Relaxed structures: Cmcm ZrGe2(001) on Fm-3m NaCl(100)

2 cells of ZrGe2(001) on 4 of NaCl(100), with [100] along [011]; the film is strained by +3.8% and +3.0% in the plane and −2.1% along its normal. The learned potential PET-MAD placed the film on the substrate, for up to three pairs of terminations. DFT then relaxed up to 6 Å on each side of the interface, with the rest of the substrate held and the rest of the film rigid, and the same atoms of each slab alone.

The interface (28 Cl, 28 Ge, 28 Na and 14 Zr atoms), relaxed in r2SCAN+rVV10:
98
Lattice="3.9255 0 0 0 15.7018 0 0 0 44.8" pbc="T T F"
Cl 1.966 1.96 6.931
Cl 1.966 5.886 6.931
Cl 1.966 9.811 6.931
Cl 1.966 13.737 6.931
Na 0.003 -0.001 7.037
Na 0.003 3.925 7.037
Na 0.003 7.85 7.037
Na 0.003 11.775 7.037
Na 1.974 1.968 9.745
Na 1.974 5.893 9.745
Na 1.974 9.819 9.745
Na 1.974 13.744 9.745
Cl 0.003 -0.001 9.776
Cl 0.003 3.925 9.776
Cl 0.003 7.85 9.776
Cl 0.003 11.776 9.776
Na 0 0 12.543
Cl 1.963 1.963 12.543
Na 0 3.925 12.543
Cl 1.963 5.888 12.543
Na 0 7.851 12.543
Cl 1.963 9.814 12.543
Na 0 11.776 12.543
Cl 1.963 13.739 12.543
Cl 0 0 15.319
Na 1.963 1.963 15.319
Cl 0 3.925 15.319
Na 1.963 5.888 15.319
Cl 0 7.851 15.319
Na 1.963 9.814 15.319
Cl 0 11.776 15.319
Na 1.963 13.739 15.319
Na 0 0 18.095
Cl 1.963 1.963 18.095
Na 0 3.925 18.095
Cl 1.963 5.888 18.095
Na 0 7.851 18.095
Cl 1.963 9.814 18.095
Na 0 11.776 18.095
Cl 1.963 13.739 18.095
Na 1.934 5.891 20.83
Na 1.993 13.742 20.832
Cl 0.062 0.04 20.889
Na 2.012 1.963 20.896
Cl 0.012 3.888 20.904
Cl 3.865 7.889 20.891
Na 1.914 9.815 20.905
Cl 3.915 11.742 20.91
Cl 1.829 5.902 23.497
Cl 2.104 13.773 23.499
Na 3.872 4.106 23.712
Na 3.689 7.734 23.693
Na 0.072 11.985 23.728
Na 0.236 15.607 23.688
Cl 2.407 1.903 23.98
Cl 1.483 9.747 23.987
Ge 0.909 4.103 26.614
Ge 2.966 11.953 26.612
Zr 2.844 2.024 26.707
Ge 2.982 7.594 26.698
Zr 1.032 9.874 26.707
Ge 0.895 15.447 26.696
Zr 2.911 5.217 28.421
Ge 0.998 7.494 28.372
Zr 0.962 13.069 28.419
Ge 2.879 15.346 28.371
Ge 0.911 2.579 28.569
Ge 2.965 10.431 28.569
Ge 0.949 4.46 30.321
Ge 2.926 7.49 30.341
Ge 2.922 12.311 30.32
Ge 0.947 15.341 30.34
Zr 2.901 1.888 30.398
Zr 0.976 9.74 30.398
Ge 0.959 2.681 32.208
Zr 2.915 5.279 32.208
Ge 0.957 7.486 32.208
Ge 2.921 10.531 32.208
Zr 0.952 13.13 32.208
Ge 2.92 15.337 32.208
Zr 2.92 1.843 34.005
Ge 0.953 4.53 34.048
Zr 0.957 9.694 34.005
Ge 2.916 12.381 34.048
Ge 2.916 7.481 34.06
Ge 0.953 15.332 34.06
Ge 0.957 2.703 35.785
Ge 2.92 10.554 35.785
Zr 2.917 5.218 36.001
Ge 0.963 7.469 36.004
Zr 0.954 13.069 36.001
Ge 2.926 15.32 36.004
Zr 2.921 1.968 37.546
Zr 0.959 9.819 37.546
Ge 2.925 7.592 37.714
Ge 0.962 15.443 37.714
Ge 0.956 4.038 37.886
Ge 2.919 11.889 37.886

The strained slab of Cmcm ZrGe2(001) alone (28 Ge and 14 Zr atoms), relaxed in r2SCAN+rVV10:
42
Lattice="3.9255 0 0 0 15.7018 0 0 0 25.6" pbc="T T F"
Ge 0.952 4.047 7.15
Ge 2.915 11.898 7.15
Ge 2.915 7.625 7.267
Ge 0.953 15.476 7.267
Zr 2.915 2.011 7.428
Zr 0.952 9.862 7.428
Zr 2.914 5.22 8.988
Ge 0.953 7.475 8.972
Zr 0.951 13.071 8.988
Ge 2.915 15.326 8.972
Ge 0.953 2.653 9.207
Ge 2.915 10.504 9.207
Ge 0.95 4.504 10.924
Ge 2.914 7.493 10.926
Ge 2.913 12.355 10.924
Ge 0.951 15.344 10.926
Zr 2.916 1.89 10.995
Zr 0.953 9.741 10.995
Ge 0.955 2.687 12.804
Zr 2.911 5.285 12.803
Ge 0.953 7.493 12.803
Ge 2.917 10.538 12.804
Zr 0.948 13.136 12.803
Ge 2.916 15.343 12.803
Zr 2.916 1.85 14.601
Ge 0.949 4.537 14.643
Zr 0.953 9.701 14.601
Ge 2.912 12.388 14.643
Ge 2.912 7.487 14.655
Ge 0.949 15.338 14.655
Ge 0.953 2.709 16.381
Ge 2.916 10.56 16.381
Zr 2.913 5.224 16.596
Ge 0.959 7.476 16.599
Zr 0.95 13.075 16.596
Ge 2.922 15.327 16.599
Zr 2.917 1.974 18.142
Zr 0.955 9.825 18.142
Ge 2.921 7.599 18.309
Ge 0.958 15.45 18.309
Ge 0.952 4.044 18.481
Ge 2.915 11.895 18.481
